Relaxed surfaces of TeBa5Ag2P2O14 (R-3m)

Miller indices refer to the conventional cell with roughly a = 5.9 Å, c = 37.2 Å. A slab's termination, or an adsorbate's site, needn't be the most stable one. Unless it was free, the lattice is the bulk crystal's, which may come from another functional.

A (0001) slab (2 Ag, 5 Ba, 14 O, 2 P and 1 Te atoms), relaxed in r2SCAN with the first 10 atoms held:
24
Lattice="5.8615 0 0 -2.9307 5.0762 0 0 0 27.2427" pbc="T T F"
P 0 0 12.043
O 1.26 0.727 12.594
O 4.602 0.727 12.594
O 2.931 3.622 12.594
Ba 0 3.384 13.224
Ag 2.931 1.692 14.162
O -1.361 2.599 15.628
O 1.361 2.599 15.628
O 0 4.955 15.628
Ba 0 0 15.713
Ba 0 0 8.092
O -1.266 2.653 8.519
O 1.266 2.653 8.519
O 0 4.846 8.519
P 0 3.384 9.051
O 0 0 10.511
Ba 2.931 1.692 10.497
O 0 3.384 10.591
Te 0 3.384 16.785
Ba 2.931 1.692 17.696
O 0 1.77 17.834
O -1.398 4.191 17.834
O 1.398 4.191 17.834
Ag 0 0 19.202

A (11-20) slab (8 Ag, 20 Ba, 56 O, 8 P and 4 Te atoms), relaxed in r2SCAN with the first 40 atoms held:
96
Lattice="10.1524 0 0 3.3841 12.3816 0 0 0 27.3134" pbc="T T F"
Te 5.076 0 12.191
Ba 8.46 1.04 12.191
O 3.505 1.125 12.191
Ag 1.692 2.59 12.191
Ba 5.076 3.529 12.191
O 9.915 4.158 12.191
P 8.46 4.709 12.191
O 5.076 6.145 12.191
Ba 1.692 6.191 12.191
O 8.46 6.237 12.191
P 5.076 7.672 12.191
O 3.622 8.223 12.191
Ba 8.46 8.853 12.191
Ag 11.844 9.791 12.191
Ba 5.076 11.342 12.191
O 10.031 11.257 12.191
O 7.733 4.158 13.451
O 5.804 8.223 13.451
O 5.862 1.125 13.552
O 7.675 11.257 13.552
O 0.786 1.125 13.761
O 12.751 11.257 13.761
O 2.657 4.158 13.862
O 10.88 8.223 13.862
Te 0 0 15.122
Ba 3.384 1.04 15.122
O 8.581 1.125 15.122
Ag 6.768 2.59 15.122
Ba 10.152 3.529 15.122
O 4.839 4.158 15.122
P 3.384 4.709 15.122
O 10.152 6.145 15.122
O 3.384 6.237 15.122
Ba 6.768 6.191 15.122
P 10.152 7.672 15.122
O 8.698 8.223 15.122
Ba 3.384 8.853 15.122
Ag 6.768 9.791 15.122
O 4.955 11.257 15.122
Ba 10.152 11.342 15.122
O 0.907 1.18 8.009
O 12.63 11.201 8.009
O 2.818 3.796 8.273
O 10.719 8.586 8.273
O 3.844 6.081 9.049
O 9.693 6.3 9.049
Ba 10.39 3.516 9.143
Ba 3.147 8.865 9.143
Te 0 0 9.159
Ag 6.818 2.502 9.174
Ag 6.719 9.88 9.174
Ba 3.213 1.126 9.34
O 8.583 1.232 9.342
P 3.635 4.58 9.296
P 9.901 7.802 9.296
O 4.954 11.15 9.342
Ba 10.324 11.256 9.34
O 5.072 3.935 9.461
O 8.465 8.447 9.461
Ba 6.768 6.191 9.628
O 0.815 1.076 10.629
O 12.721 11.306 10.629
O 2.891 4.347 10.668
O 10.645 8.034 10.668
O 5.861 1.1 10.799
O 7.675 11.281 10.799
O 7.73 4.153 10.938
O 5.807 8.229 10.938
O 2.653 4.153 16.376
O 10.883 8.229 16.376
O 0.785 1.1 16.515
O 12.752 11.281 16.515
O 7.968 4.347 16.645
O 5.569 8.034 16.645
O 5.892 1.076 16.685
O 7.645 11.306 16.685
Ba 1.692 6.191 17.685
O 10.148 3.935 17.852
O 3.389 8.447 17.852
Ba 8.289 1.126 17.974
O 3.506 1.232 17.972
P 8.712 4.58 18.018
P 4.825 7.802 18.018
O 10.03 11.15 17.972
Ba 5.248 11.256 17.974
Ag 1.742 2.502 18.139
Ag 11.795 9.88 18.139
Te 5.076 0 18.155
Ba 5.314 3.516 18.171
Ba 8.223 8.865 18.171
O 8.92 6.081 18.264
O 4.616 6.3 18.264
O 7.894 3.796 19.04
O 5.643 8.586 19.04
O 5.983 1.18 19.305
O 7.553 11.201 19.305

A (10-14) slab (6 Ag, 15 Ba, 42 O, 6 P and 3 Te atoms), relaxed in r2SCAN with the first 32 atoms held:
72
Lattice="5.8615 0 0 0 14.1107 0 0 0 30.1624" pbc="T T F"
O 0 5.392 12.134
Ba 2.931 8.579 12.32
Ag 2.931 1.461 12.354
O 0 7.913 12.413
O 2.931 3.763 13.295
Ba 0 3.097 13.389
Ag 0 10.215 13.354
O 2.931 6.284 13.574
O 1.361 0.61 13.853
O 4.501 0.61 13.853
Ba 2.931 12.387 14.095
O 0 12.37 14.242
P 2.931 4.944 14.307
O 1.671 9.302 14.953
O 4.191 9.302 14.953
Te 0 0 15.081
Ba 0 7.055 15.081
O 1.671 4.809 15.21
O 4.191 4.809 15.21
O 0 1.74 15.92
P 2.931 9.167 15.855
Ba 2.931 1.724 16.067
O 1.361 13.501 16.31
O 4.501 13.501 16.31
O 2.931 7.826 16.588
Ag 0 3.896 16.808
Ba 0 11.014 16.774
O 2.931 10.348 16.867
O 0 6.197 17.749
Ba 2.931 5.531 17.843
Ag 2.931 12.65 17.808
O 0 8.719 18.028
Ag 0 13.032 7.991
O 0 3.59 8.968
O 0 1.01 9.139
Ba 2.931 0.619 9.245
O 1.545 12.307 9.369
O 4.317 12.307 9.369
O 2.931 9.845 9.732
Ba 0 9.699 9.843
P 0 2.401 9.879
Te 2.931 11.565 10.501
O 1.281 6.93 10.551
O 4.581 6.93 10.551
O 1.276 2.377 10.801
O 4.586 2.377 10.801
Ba 2.931 4.842 10.761
P 0 6.737 11.387
O 2.931 13.318 11.426
Ba 0 13.33 11.6
O 1.551 10.994 11.76
O 4.311 10.994 11.76
O 1.551 3.117 18.403
O 4.311 3.117 18.403
Ba 0 0.78 18.563
O 2.931 0.793 18.736
P 0 7.374 18.775
Ba 2.931 9.269 19.401
O 1.276 11.733 19.361
O 4.586 11.733 19.361
O 1.281 7.181 19.612
O 4.581 7.181 19.612
Te 2.931 2.545 19.661
Ba 0 4.412 20.319
P 0 11.709 20.284
O 2.931 4.265 20.431
O 1.545 1.803 20.794
O 4.317 1.803 20.794
Ba 2.931 13.491 20.917
O 0 13.101 21.024
O 0 10.521 21.194
Ag 0 1.079 22.171

A (1 0 -1 10) slab (8 Ag, 20 Ba, 56 O, 8 P and 4 Te atoms), relaxed in r2SCAN with the first 38 atoms held:
96
Lattice="5.8615 0 0 0 20.9669 0 0 0 27.5358" pbc="T T F"
Ba 0 2.117 12.109
O 2.931 10.84 12.051
P 2.931 16.82 12.073
Ba 0 18.883 12.119
O 2.931 2.165 12.249
Ag 2.931 8.357 12.177
Te 2.931 4.097 12.269
O 2.931 6.029 12.289
Ba 0 14.58 12.269
Ba 0 6.076 12.429
Ba 0 10.277 12.419
Ag 2.931 20.803 12.361
P 2.931 12.34 12.466
O 2.931 18.32 12.487
O 1.671 12.601 13.34
O 4.191 12.601 13.34
O 2.931 15.918 13.306
O 1.57 4.066 13.641
O 4.291 4.066 13.641
O 1.361 8.223 13.895
O 4.501 8.223 13.895
O 0 17.338 14.23
O 1.26 20.655 14.196
O 4.602 20.655 14.196
O 0 14.937 15.049
Ba 2.931 2.013 15.117
Ba 2.931 6.214 15.107
P 0 20.917 15.07
O 0 6.261 15.247
Ag 0 12.454 15.175
Te 0 8.193 15.267
O 0 10.125 15.287
Ba 2.931 18.677 15.267
Ag 0 3.933 15.359
Ba 2.931 10.173 15.427
Ba 2.931 14.374 15.416
O 0 1.449 15.485
P 0 16.436 15.463
O 1.459 20.903 8.051
O 4.403 20.903 8.051
O 0 8.868 8.2
O 1.305 12.724 8.421
O 4.556 12.724 8.421
Ag 0 4.115 9.169
P 0 12.991 9.182
Ba 2.931 14.711 9.229
Ag 0 16.753 9.244
Ba 2.931 19.118 9.176
Te 0 20.9 9.217
Ba 2.931 10.773 9.303
Ba 2.931 1.793 9.365
O 0 1.905 9.426
O 0 6.584 9.442
O 0 18.854 9.368
P 0 8.159 9.519
O 0 14.549 9.542
Ba 2.931 6.305 9.673
O 1.273 8.545 10.366
O 4.588 8.545 10.366
O 0 12.202 10.509
O 1.329 20.844 10.688
O 4.532 20.844 10.688
O 1.583 4.193 10.884
O 4.279 4.193 10.884
O 2.931 13.226 11.217
O 1.684 16.544 11.18
O 4.178 16.544 11.18
O 0 20.031 16.319
O 1.247 16.713 16.356
O 4.615 16.713 16.356
O 1.348 8.096 16.652
O 4.513 8.096 16.652
O 1.601 12.412 16.848
O 4.26 12.412 16.848
O 2.931 0.088 17.027
O 1.657 3.745 17.17
O 4.204 3.745 17.17
Ba 0 5.984 17.863
P 2.931 4.13 18.016
O 2.931 18.708 17.994
O 2.931 5.706 18.093
O 2.931 10.385 18.11
Ba 0 1.517 18.233
Ba 0 10.497 18.171
O 2.931 14.403 18.168
Te 2.931 12.356 18.319
Ag 2.931 16.504 18.292
Ba 0 18.545 18.307
Ag 2.931 8.174 18.367
Ba 0 14.139 18.36
P 2.931 20.266 18.353
O 1.626 20.533 19.115
O 4.236 20.533 19.115
O 2.931 3.422 19.336
O 1.472 12.354 19.485
O 4.389 12.354 19.485
